Relaxed structures from a DFT study of gaseous CrI3; name: chromium triiodide

They can include metastable forms and fragments. An ion may have rearranged or come apart. Learned potentials proposed many of the starting structures.

The neutral form of CrI3 (1 Cr and 3 I atoms, quartet), relaxed in ωB97X-D3(BJ):
4
pbc="F F F"
Cr 0.003 0.001 -0.008
I 0.556 -2.386 0.135
I -2.227 0.698 -0.763
I 1.667 1.686 0.636

The cation of CrI3 (1 Cr and 3 I atoms, charge +1, quintet), relaxed in ωB97X-D3(BJ):
4
pbc="F F F"
Cr 0.552 -0.362 -0.472
I 2.365 -1.411 0.828
I -1.246 0.81 1.124
I -1.671 0.962 -1.48

The anion of CrI3 (1 Cr and 3 I atoms, charge -1, quintet), relaxed in ωB97X-D3(BJ):
4
pbc="F F F"
Cr -0.042 0.185 -0.013
I 0.526 -2.334 0.181
I -2.473 0.511 -0.902
I 1.99 1.638 0.734
